Relaxed structures: I4/mmm La2BiO2(103) on P-4m2 HgCdTe2(100) [zincblende (110)]

4 cells of La2BiO2(103) on 5 of HgCdTe2(100), with [010] along [011]; the film is strained by +3.5% and −3.5% in the plane and +0.1% along its normal. The learned potential PET-MAD placed the film on the substrate, for up to three pairs of terminations. DFT then relaxed up to 6 Å on each side of the interface, with the rest of the substrate held and the rest of the film rigid, and the same atoms of each slab alone.

The interface (16 Bi, 25 Cd, 25 Hg, 32 La, 32 O and 50 Te atoms), relaxed in r2SCAN+rVV10:
180
Lattice="4.6089 6.5552 0 -13.8267 13.1103 0 0 0 48" pbc="T T F"
Te 0.003 1.51 7.062
Te -4.606 8.066 7.062
Te 0.003 8.066 7.062
Te -9.214 14.621 7.062
Te -4.606 14.621 7.062
Cd -2.301 2.846 7.883
Cd -6.91 9.401 7.883
Cd -2.302 9.401 7.883
Cd -11.519 15.956 7.883
Cd -6.91 15.956 7.883
Hg 0.003 0.12 9.486
Hg -4.606 6.675 9.486
Hg 0.003 6.675 9.486
Hg -9.215 13.23 9.486
Hg -4.606 13.23 9.486
Te -2.304 4.975 9.654
Te 2.305 4.975 9.654
Te -11.521 11.53 9.654
Te -6.912 11.53 9.654
Te -2.304 11.53 9.654
Te 0 1.646 11.908
Cd -2.304 3.278 11.908
Cd 2.304 3.278 11.908
Te -4.609 8.201 11.908
Te 0 8.201 11.908
Cd -6.913 9.833 11.908
Cd -2.304 9.833 11.908
Te -9.218 14.756 11.908
Te -4.609 14.756 11.908
Cd -6.913 16.388 11.908
Hg 0 0 14.212
Te -2.304 4.909 14.212
Te 2.304 4.909 14.212
Hg -4.609 6.555 14.212
Hg 0 6.555 14.212
Te -11.522 11.464 14.212
Te -6.913 11.464 14.212
Te -2.304 11.464 14.212
Hg -9.218 13.11 14.212
Hg -4.609 13.11 14.212
Te 0 1.646 16.517
Cd -2.304 3.278 16.517
Cd 2.304 3.278 16.517
Te -4.609 8.201 16.517
Te 0 8.201 16.517
Cd -6.913 9.833 16.517
Cd -2.304 9.833 16.517
Te -9.218 14.756 16.517
Te -4.609 14.756 16.517
Cd -6.913 16.388 16.517
Hg 0 0 18.821
Te -2.304 4.909 18.821
Te 2.304 4.909 18.821
Hg -4.609 6.555 18.821
Hg 0 6.555 18.821
Te -11.522 11.464 18.821
Te -6.913 11.464 18.821
Te -2.304 11.464 18.821
Hg -9.218 13.11 18.821
Hg -4.609 13.11 18.821
Te 0 1.646 21.126
Cd -2.304 3.278 21.126
Cd 2.304 3.278 21.126
Te -4.609 8.201 21.126
Te 0 8.201 21.126
Cd -6.913 9.833 21.126
Cd -2.304 9.833 21.126
Te -9.218 14.756 21.126
Te -4.609 14.756 21.126
Cd -6.913 16.388 21.126
Hg 0 0 23.43
Te -2.304 4.909 23.43
Te 2.304 4.909 23.43
Hg -4.609 6.555 23.43
Hg 0 6.555 23.43
Te -11.522 11.464 23.43
Te -6.913 11.464 23.43
Te -2.304 11.464 23.43
Hg -9.218 13.11 23.43
Hg -4.609 13.11 23.43
Te 0.253 2.006 25.406
Cd -6.918 9.669 25.63
Cd -2.477 9.764 25.631
Cd -6.87 16.27 25.639
Cd -2.283 3.19 25.661
Te -0.074 8.291 25.665
Te -4.633 14.578 25.748
Cd -11.158 16.618 25.909
Te -4.607 8.057 25.981
Te -9.171 14.624 25.989
Hg -13.534 13.033 27.128
Te 2.228 5.712 27.642
Te -2.215 11.767 27.553
Te -11.552 11.392 27.974
Te -1.695 4.257 28.28
Te -7.756 10.539 28.259
Hg -4.335 4.768 28.353
Hg -0.19 7.617 28.413
Hg -5.994 13.949 28.4
Hg -9.141 13.22 28.784
La -5.203 8.468 29.509
O 0.039 0.634 29.969
O -6.937 7.226 30.103
O -4.536 10.475 30.142
O 2.352 3.652 30.181
La -9.602 18.036 30.246
La -1.758 1.768 30.744
La -2.659 11.588 30.749
La -11.88 14.685 30.734
La 0.6 5.003 30.776
La -8.655 8.455 30.913
La -6.336 11.698 30.932
Bi -1.333 8.267 30.994
Bi -8.175 15.094 31.225
Bi -3.6 5.78 31.402
O 2.5 6.146 31.52
Bi -10.746 11.658 31.456
O 0.105 2.867 31.615
O -6.785 9.548 31.646
O -4.416 12.798 31.71
O 0.323 5.195 33.194
O 2.577 8.48 33.153
O -8.874 8.502 33.306
O -6.566 11.782 33.316
Bi -9.952 16.112 33.723
Bi -5.46 6.235 33.813
Bi -12.171 12.941 33.842
La 2.26 6.279 33.904
La -0.093 3.012 33.965
La -6.907 9.571 33.967
Bi -2.888 9.887 34.036
La -1.502 6.456 34.065
La 0.761 9.714 34.055
La -4.632 12.874 34.069
La -8.432 12.97 34.086
La -6.103 16.242 34.12
O -1.909 4.265 34.832
O 0.44 7.528 34.845
O -8.78 10.806 34.903
O -6.506 14.085 34.91
O -1.924 6.69 36.378
O 0.38 9.967 36.378
O -8.837 13.245 36.378
O -6.533 16.523 36.378
La -3.806 7.939 37.087
La -1.502 11.216 37.087
La -10.719 14.494 37.087
La -8.415 17.771 37.087
Bi -0.782 1.318 37.213
La -2.312 4.519 37.204
Bi 1.522 4.596 37.213
La -0.007 7.796 37.204
Bi -7.696 7.873 37.213
La -9.225 11.074 37.204
Bi -5.391 11.151 37.213
La -6.921 14.351 37.204
O -4.218 5.786 37.935
O -1.913 9.063 37.935
O -11.131 12.341 37.935
O -8.826 15.619 37.935
O -4.164 8.164 39.463
O -1.859 11.441 39.463
O -11.077 14.719 39.463
O -8.773 17.996 39.463
La -4.573 6.002 40.208
La -2.268 9.28 40.208
La -11.486 12.558 40.208
La -9.182 15.835 40.208
La 0.911 2.863 40.282
Bi -0.799 5.992 40.294
La 3.215 6.14 40.282
Bi 1.505 9.269 40.294
La -6.003 9.418 40.282
Bi -7.712 12.547 40.294
La -3.698 12.695 40.282
Bi -5.408 15.824 40.294
O 0.5 0.71 40.978
O 2.805 3.987 40.978
O -6.413 7.265 40.978
O -4.109 10.543 40.978

The strained slab of I4/mmm La2BiO2(103) alone (16 Bi, 32 La and 32 O atoms), relaxed in r2SCAN+rVV10:
80
Lattice="4.6089 6.5552 0 -13.8267 13.1103 0 0 0 24" pbc="T T F"
O 0.285 0.464 6.655
O -6.57 6.928 6.693
O -4.325 10.296 6.656
O -11.178 16.761 6.693
Bi -2.681 5.314 7.147
Bi -7.291 15.146 7.148
Bi -0.984 7.976 7.157
Bi -10.203 11.253 7.155
La -1.536 1.719 7.391
La 0.798 4.949 7.43
La -4.713 8.109 7.387
La -8.42 8.226 7.43
La -2.437 11.351 7.412
La -6.145 11.551 7.391
La -11.654 14.63 7.412
La -9.321 17.943 7.386
O 2.656 6.137 8.144
O -6.562 9.414 8.145
O 0.358 2.793 8.178
O -4.252 12.626 8.177
O -1.986 1.989 9.641
O -6.595 11.821 9.641
O 0.383 5.22 9.707
O -8.835 8.498 9.707
Bi -5.429 6.464 10.438
La -1.554 6.514 10.402
La 0.729 9.814 10.413
La -8.488 13.092 10.413
Bi -10.034 16.3 10.438
La -6.163 16.346 10.402
La 2.253 6.374 10.535
La -6.966 9.651 10.536
Bi -3.165 9.725 10.463
Bi -12.386 13 10.462
La -0.066 3.077 10.551
La -4.675 12.91 10.551
O -1.964 4.34 11.229
O 0.356 7.649 11.218
O -8.862 10.927 11.218
O -6.573 14.172 11.229
O -1.991 6.767 12.738
O 0.314 10.045 12.738
O -8.904 13.322 12.738
O -6.6 16.6 12.738
La -3.873 8.016 13.448
La -1.568 11.293 13.448
La -10.786 14.571 13.448
La -8.482 17.849 13.448
Bi -0.849 1.395 13.573
La -2.378 4.596 13.564
Bi 1.455 4.673 13.573
La -0.074 7.873 13.564
Bi -7.762 7.951 13.573
La -9.292 11.151 13.564
Bi -5.458 11.228 13.573
La -6.987 14.429 13.564
O -4.284 5.863 14.295
O -1.98 9.141 14.295
O -11.197 12.418 14.295
O -8.893 15.696 14.295
O -4.23 8.241 15.823
O -1.926 11.518 15.823
O -11.144 14.796 15.823
O -8.839 18.074 15.823
La 0.844 2.94 16.642
La -4.639 6.08 16.568
La 3.148 6.217 16.642
La -2.335 9.357 16.568
La -6.069 9.495 16.642
La -11.553 12.635 16.568
La -3.765 12.772 16.642
La -9.248 15.912 16.568
Bi -0.866 6.069 16.654
Bi 1.439 9.347 16.654
Bi -7.779 12.624 16.654
Bi -5.475 15.902 16.654
O 0.434 0.787 17.338
O 2.738 4.065 17.338
O -6.48 7.342 17.338
O -4.175 10.62 17.338

The interface (16 Bi, 25 Cd, 25 Hg, 32 La, 32 O and 50 Te atoms), relaxed in r2SCAN+rVV10:
180
Lattice="4.6089 6.5552 0 -13.8267 13.1103 0 0 0 48" pbc="T T F"
Te -2.307 4.779 7.101
Te 2.302 4.779 7.101
Te -11.525 11.334 7.101
Te -6.916 11.334 7.101
Te -2.307 11.334 7.101
Hg -4.61 6.105 7.9
Hg -0.001 6.105 7.9
Hg -9.219 12.661 7.9
Hg -4.61 12.661 7.9
Hg -9.219 19.216 7.9
Cd -2.302 3.359 9.541
Cd 2.307 3.359 9.541
Cd -6.911 9.914 9.541
Cd -2.302 9.914 9.541
Cd -6.911 16.469 9.541
Te 0.002 1.704 9.643
Te -4.607 8.259 9.643
Te 0.002 8.259 9.643
Te -9.216 14.814 9.643
Te -4.607 14.814 9.643
Hg 0 0 11.924
Te -2.304 4.909 11.924
Te 2.304 4.909 11.924
Hg -4.609 6.555 11.924
Hg 0 6.555 11.924
Te -11.522 11.464 11.924
Te -6.913 11.464 11.924
Te -2.304 11.464 11.924
Hg -9.218 13.11 11.924
Hg -4.609 13.11 11.924
Te 0 1.646 14.228
Cd -2.304 3.278 14.228
Cd 2.304 3.278 14.228
Te -4.609 8.201 14.228
Te 0 8.201 14.228
Cd -6.913 9.833 14.228
Cd -2.304 9.833 14.228
Te -9.218 14.756 14.228
Te -4.609 14.756 14.228
Cd -6.913 16.388 14.228
Hg 0 0 16.532
Te -2.304 4.909 16.532
Te 2.304 4.909 16.532
Hg -4.609 6.555 16.532
Hg 0 6.555 16.532
Te -11.522 11.464 16.532
Te -6.913 11.464 16.532
Te -2.304 11.464 16.532
Hg -9.218 13.11 16.532
Hg -4.609 13.11 16.532
Te 0 1.646 18.837
Cd -2.304 3.278 18.837
Cd 2.304 3.278 18.837
Te -4.609 8.201 18.837
Te 0 8.201 18.837
Cd -6.913 9.833 18.837
Cd -2.304 9.833 18.837
Te -9.218 14.756 18.837
Te -4.609 14.756 18.837
Cd -6.913 16.388 18.837
Hg 0 0 21.141
Te -2.304 4.909 21.141
Te 2.304 4.909 21.141
Hg -4.609 6.555 21.141
Hg 0 6.555 21.141
Te -11.522 11.464 21.141
Te -6.913 11.464 21.141
Te -2.304 11.464 21.141
Hg -9.218 13.11 21.141
Hg -4.609 13.11 21.141
Te 0 1.646 23.446
Cd -2.304 3.278 23.446
Cd 2.304 3.278 23.446
Te -4.609 8.201 23.446
Te 0 8.201 23.446
Cd -6.913 9.833 23.446
Cd -2.304 9.833 23.446
Te -9.218 14.756 23.446
Te -4.609 14.756 23.446
Cd -6.913 16.388 23.446
Hg -9.379 12.737 25.333
Hg -4.601 12.943 25.609
Te 2.365 5.06 25.706
Te -6.984 11.386 25.74
Te -2.186 11.514 25.703
Te -2.369 5.005 25.785
Hg -0.07 6.663 25.82
Hg 0.069 0.106 25.871
Hg -4.567 6.748 25.894
Te -11.628 11.205 25.971
Cd -11.042 16.253 27.663
Te 0.078 2.185 27.75
Te -4.962 8.743 27.807
Cd -2.339 9.695 27.804
Te -9.187 14.23 27.773
Cd -6.766 15.522 27.817
Te 0.076 8.204 28.173
Te -4.442 14.132 28.24
Cd -2.377 3.663 28.296
Cd -7.613 10.376 28.344
O -10.324 16.712 29.859
O -2.838 10.154 30.04
O -12.339 13.25 30.22
O -5.21 6.667 30.366
La -8.323 17.721 30.615
La -3.342 7.888 30.682
La -4.773 11.314 30.826
La -10.482 14.374 30.783
La -0.353 1.448 30.925
La 1.777 4.728 30.922
La -7.008 8.001 30.894
Bi -8.71 11.297 30.91
Bi -1.919 4.688 30.998
La -1.007 11.174 31.021
Bi -6.725 14.827 31.253
Bi 0.063 8.125 31.496
O 3.746 5.818 31.587
O -5.098 9.161 31.636
O 1.552 2.546 31.669
O -2.946 12.413 31.697
O -7.435 8.203 33.224
O -5.174 11.491 33.171
O -0.608 1.553 33.279
O 1.683 4.824 33.252
Bi -8.451 15.838 33.57
Bi -10.841 12.63 33.848
Bi -1.619 9.266 33.889
La -2.482 2.827 34.033
La 3.605 5.94 34.046
La -5.527 9.323 34.024
La -9.338 9.443 33.989
La -7.063 12.678 33.996
La 1.319 2.634 34.086
La -0.188 6.06 34.065
Bi -4.077 6.165 34.103
La -3.267 12.592 34.061
O -0.54 3.897 34.846
O 1.763 7.19 34.832
O -7.413 10.518 34.828
O -5.138 13.814 34.806
O -2.885 3.092 36.326
O -0.581 6.37 36.326
O -9.798 9.648 36.326
O -7.494 12.925 36.326
La -2.463 7.619 37.035
La -0.158 10.896 37.035
La -9.376 14.174 37.035
La -7.071 17.451 37.035
Bi 0.561 0.998 37.16
La -0.968 4.199 37.151
Bi 2.866 4.276 37.16
La 1.336 7.476 37.151
Bi -6.352 7.554 37.16
La -7.882 10.754 37.151
Bi -4.048 10.831 37.16
La -5.577 14.032 37.151
O -2.874 5.466 37.882
O -0.57 8.743 37.882
O -9.787 12.021 37.882
O -7.483 15.299 37.882
O -2.82 7.844 39.411
O -0.516 11.121 39.411
O -9.733 14.399 39.411
O -7.429 17.677 39.411
Bi -1.76 2.394 40.241
La -3.229 5.682 40.156
Bi 0.544 5.672 40.241
Bi -8.673 8.949 40.241
La -0.925 8.96 40.156
La -4.659 9.098 40.229
La -10.143 12.238 40.156
Bi -6.369 12.227 40.241
La -2.355 12.375 40.229
La -7.838 15.515 40.156
La -11.573 15.653 40.229
La -9.268 18.931 40.229
O -5.07 6.945 40.926
O -2.765 10.223 40.926
O -11.983 13.5 40.926
O -9.678 16.778 40.926
